Relaxed point defects in Y2GaSi (P21/m)

Each is one defect in a periodic cell, named by the atoms that it adds and removes. Nearby atoms may have rearranged, and its site needn't be the most stable one. Unless it was free, the lattice is the bulk crystal's, which may come from another functional.

One interstitial N atom (Ga12NSi12Y24, net moment 0.8 μB), relaxed in r2SCAN with the lattice free:
49
Lattice="-2.6242 -3.9417 7.9853 2.6247 -7.8865 -7.9867 9.029 -7.8848 7.9173" pbc="T T T"
Y 2.685 -6.891 -4.614
Ga 2.859 -8.863 -2.318
Si 7.195 -10.864 -1.761
Si 1.398 -10.839 -1.735
Si 1.365 -6.9 -1.73
Si 1.322 -2.961 -1.728
Y 10.274 -14.784 -0.605
Y 4.297 -10.808 -0.552
Y 4.297 -6.929 -0.55
Y 7.233 -12.96 0.318
Y 1.45 -8.859 0.528
Y 1.431 -4.958 0.532
Si 4.358 -12.808 1.675
Si 4.41 -8.877 1.667
Ga 8.734 -14.784 2.16
Ga 8.723 -10.879 2.179
Ga 2.912 -10.805 2.315
Ga 2.936 -6.903 2.317
Ga 2.888 -2.997 2.353
Y 5.952 -6.884 3.228
Y 5.876 -14.751 3.308
Y 5.891 -10.889 3.292
Y 0.048 -6.902 3.384
Y 0.063 -2.965 3.377
Y 8.964 -16.756 4.462
Y 3.097 -12.806 4.55
Y 8.94 -12.821 4.469
Y 3.163 -8.725 4.682
Y 3.166 -5.08 4.687
Ga 6.224 -16.645 5.547
Ga 6.221 -8.984 5.541
Ga 6.036 -12.815 5.626
Ga 0.22 -8.883 5.664
Ga 0.226 -4.922 5.668
Si 5.112 -6.902 6.002
Si 4.571 -10.819 6.222
N 3.513 -6.894 6.669
Y 7.557 -14.758 7.375
Y 7.557 -10.87 7.373
Y 1.525 -6.903 7.483
Y 4.61 -8.722 8.303
Y 4.66 -12.817 8.45
Y -1.182 -4.911 8.526
Si 7.621 -16.75 9.589
Si 7.595 -12.82 9.601
Si 7.624 -8.87 9.586
Si 1.77 -8.869 9.659
Ga 6.132 -10.809 10.149
Y 6.333 -12.806 12.437
